Relaxed surfaces of La3AlN (Pm-3m)

Miller indices refer to the conventional cell with roughly a = 5.1 Å. A slab's termination, or an adsorbate's site, needn't be the most stable one. Unless it was free, the lattice is the bulk crystal's, which may come from another functional.

A (100) slab (3 Al, 9 La and 3 N atoms), relaxed in r2SCAN with the first 5 atoms held:
15
Lattice="5.1008 0 0 0 5.1008 0 0 0 28.3921" pbc="T T F"
La 2.55 0 12.921
La 0 2.55 12.921
N 2.55 2.55 12.921
Al 0 0 15.471
La 2.55 2.55 15.471
La 2.55 0 7.783
La 0 2.55 7.783
N 2.55 2.55 7.917
Al 0 0 10.257
La 2.55 2.55 10.389
La 2.55 0 18.014
La 0 2.55 18.014
N 2.55 2.55 18.21
Al 0 0 20.114
La 2.55 2.55 20.523

A (110) slab (4 Al, 12 La and 4 N atoms), relaxed in r2SCAN:
20
Lattice="5.1008 0 0 0 7.2137 0 0 0 30.0674" pbc="T T F"
La 2.55 1.996 8.223
N 2.55 0.254 9.59
La 0 7.138 9.712
Al 0 3.31 9.948
La 2.55 5.168 11.145
La 2.55 1.646 11.757
N 2.55 3.694 13.222
Al 0 7.159 13.18
La 0 3.675 13.32
La 2.55 5.64 14.811
La 2.55 2.033 15.257
La 0 0.068 16.747
N 2.55 0.087 16.845
Al 0 3.552 16.888
La 2.55 5.253 18.31
La 2.55 1.562 18.922
Al 0 6.917 20.12
La 0 3.531 20.355
N 2.55 3.861 20.477
La 2.55 5.602 21.845

A (211) slab (6 Al, 18 La and 6 N atoms), relaxed in r2SCAN:
30
Lattice="7.2137 0 0 0 8.8349 0 0 0 28.1345" pbc="T T F"
La 5.912 8.638 7.945
La 3.345 2.682 9.015
N 7.11 7.284 9.068
Al 7.008 2.699 9.197
La 1.98 6.189 9.477
La 5.589 5.582 9.97
N 3.461 4.3 10.642
Al 3.786 8.729 10.945
La 0.065 8.802 11.113
La 1.532 3.21 11.954
La 5.216 2.743 12.115
La 3.53 5.918 12.912
Al 7.142 5.875 13.021
N 7.208 1.53 13.14
La 2.018 0.192 13.931
La 5.625 8.643 14.203
N 3.601 7.305 14.994
Al 3.535 2.96 15.114
La 7.137 2.917 15.223
La 1.609 6.092 16.019
La 5.138 5.625 16.181
La 3.671 0.032 17.021
Al 0.179 0.106 17.189
N 7.068 4.535 17.493
La 1.982 3.253 18.165
La 5.587 2.646 18.658
Al 3.401 6.136 18.938
N 3.503 1.551 19.066
La 6.951 6.153 19.12
La 2.305 0.197 20.189

A (311) slab (14 Al, 42 La and 14 N atoms), relaxed in r2SCAN:
70
Lattice="12.4945 0 0 -4.1648 13.8132 0 0 0 26.4057" pbc="T T F"
La 4.699 11.173 8.392
N 5.754 13.089 8.365
La 8.671 1.063 8.467
La 0.879 4.05 8.746
La 7.118 4.036 8.709
La 6.353 7.951 8.689
La -1.071 10.913 8.727
Al 2.259 0.664 9.091
Al 0.148 7.554 9.132
N 6.449 2.063 9.438
N 4.49 8.784 9.436
La 7.491 13.276 9.887
La 3.195 6.612 9.986
La 1.197 13.546 9.987
La 4.138 3.054 10.145
La 9.538 6.634 10.167
La 2.091 9.923 10.247
Al 10.389 3.234 10.299
Al 8.42 9.994 10.367
N 2.045 4.402 10.723
N 0.028 11.309 10.711
Al 6.31 5.695 11.535
Al 4.12 12.546 11.625
La 1.003 2.192 11.713
La 7.329 2.191 11.744
La 5.202 9.25 11.744
La -2.007 12.609 11.659
La 0.086 5.684 11.758
La -1.024 9.139 11.755
N 10.339 6.897 12.339
N 8.29 13.791 12.36
La 10.421 1.204 13.113
Al 4.156 1.265 13.177
La 3.124 4.709 13.203
La 9.371 4.709 13.203
Al 2.091 8.153 13.229
La 1.041 11.616 13.203
La 7.288 11.616 13.203
La 8.321 8.214 13.293
N 6.286 9.44 14.046
N 8.403 2.521 14.067
La 6.162 3.734 14.648
La 1.046 0.168 14.662
La 7.272 0.279 14.651
La -1.082 7.227 14.661
La 5.244 7.226 14.692
La 4.089 10.622 14.747
Al -2.038 10.685 14.781
Al -0.063 3.723 14.871
N 4.203 5.016 15.683
N 2.055 11.922 15.695
Al 6.157 13.238 16.038
Al 8.353 6.184 16.106
La 9.203 2.784 16.239
La -0.008 13.308 16.159
La 2.109 6.364 16.26
La 3.052 2.806 16.42
La 0.885 9.686 16.418
La 7.086 9.955 16.519
N 1.757 0.634 16.97
N -0.202 7.355 16.967
Al 6.099 1.864 17.274
Al 3.988 8.754 17.315
La -0.106 1.467 17.717
La -0.871 5.382 17.697
La 5.368 5.368 17.66
La 3.154 12.318 17.679
La -2.423 8.355 17.938
N 8.823 10.142 18.04
La -2.616 12.058 18.014

A (210) slab (12 Al, 36 La and 12 N atoms), relaxed in r2SCAN:
60
Lattice="10.2017 0 0 0 11.4058 0 0 0 29.327" pbc="T T F"
La 2.514 5.649 8.098
Al 10.163 0.03 8.392
La 9.955 3.386 8.889
La 5.34 3.66 8.912
N 2.558 3.693 9.007
La 7.813 8.908 9.047
La 2.421 9.2 9.066
N 7.621 3.354 9.26
La 2.52 1.303 9.902
La 7.584 1.092 10.101
Al 4.944 6.828 10.218
Al 0.16 6.869 10.264
N 7.622 10.046 11.005
N 2.564 10.273 11.084
La 7.713 4.778 11.218
La 5.086 10.147 11.283
La 0.005 10.331 11.307
La 2.554 4.548 11.391
Al 0.006 2.291 12.305
Al 5.119 2.31 12.306
La 2.54 7.982 12.467
La 7.684 7.995 12.541
La 2.579 0.119 13.395
La 7.626 11.403 13.469
N 2.56 5.736 13.633
La 5.111 5.72 13.591
N 7.655 5.72 13.594
La 0.015 5.714 13.658
La 7.673 3.382 14.548
Al 5.104 9.141 14.6
Al 0.003 9.108 14.727
La 2.573 3.461 14.779
La 0.01 1.124 15.736
N 2.555 1.123 15.733
La 5.116 1.13 15.669
N 7.661 1.108 15.694
La 7.68 6.724 15.932
La 2.526 6.846 15.858
La 2.583 10.254 16.786
La 7.641 10.267 16.86
Al 0.018 4.533 17.021
Al 5.107 4.552 17.022
La 7.655 2.295 17.936
La 5.106 7.918 18.02
La 10.187 8.102 18.044
La 2.613 2.065 18.109
N 7.665 7.976 18.243
N 2.521 8.203 18.322
Al 10.045 0.016 19.109
Al 5.261 11.38 19.063
La 2.483 5.752 19.226
La 7.621 5.54 19.425
N 2.52 3.489 20.067
N 7.659 3.151 20.32
La 7.522 9.049 20.261
La 2.713 9.342 20.28
La 0.239 3.184 20.415
La 4.854 3.457 20.438
Al 5.062 6.814 20.935
La 7.615 1.195 21.229

A (211) slab (6 Al, 18 La and 6 N atoms), relaxed in r2SCAN with the first 10 atoms held:
30
Lattice="7.2137 0 0 0 8.8349 0 0 0 27.0933" pbc="T T F"
La 1.803 2.945 11.985
La 5.41 2.945 11.985
N 0 1.472 13.026
Al 0 5.89 13.026
La 3.607 5.89 13.026
La 1.803 0 14.067
La 5.41 0 14.067
La 0 2.945 15.108
Al 3.607 2.945 15.108
N 3.607 7.362 15.108
La 1.665 0.02 7.97
La 5.549 0.02 7.97
La 3.607 3.064 8.887
N 0 7.535 8.855
Al 0 2.736 9.043
La 1.755 5.903 9.869
La 5.458 5.903 9.869
N 3.607 4.354 10.818
Al 3.607 8.833 10.785
La 0 8.802 11.092
La 1.828 5.803 16.068
La 5.385 5.803 16.068
Al 0 8.806 16.948
N 0 4.596 17.401
La 3.607 8.632 17.393
La 1.789 2.856 18.452
La 5.425 2.856 18.452
N 3.607 1.669 18.663
Al 3.607 5.579 18.773
La 0 6.148 19.048

A (221) slab (6 Al, 18 La and 6 N atoms), relaxed in r2SCAN with the first 10 atoms held:
30
Lattice="7.2137 0 0 3.6068 10.8205 0 0 0 24.9916" pbc="T T F"
La 1.803 0.601 11.221
La 5.41 0.601 11.221
N 7.214 6.011 11.221
Al 3.607 8.416 12.071
La 7.214 8.416 12.071
N 3.607 0 12.921
La 1.803 5.41 12.921
La 5.41 5.41 12.921
La 3.607 2.405 13.771
Al 7.214 2.405 13.771
La 1.814 2.009 8.034
La 5.4 2.009 8.034
N 3.607 7.403 8.501
La 3.607 9.626 8.46
Al 7.214 10.014 8.807
La 5.439 6.46 9.289
La 8.988 6.46 9.289
N 7.214 1.321 9.387
Al 3.607 3.568 10.361
La 7.214 3.568 10.664
La 5.478 10.165 14.615
La 8.95 10.165 14.615
N 3.607 4.823 14.721
Al 7.214 7.066 15.188
La 3.607 7.345 15.621
N 3.607 9.807 16.173
La 1.867 4.233 16.278
La 5.347 4.233 16.278
Al 3.607 1.462 16.783
La 7.214 0.792 17.282
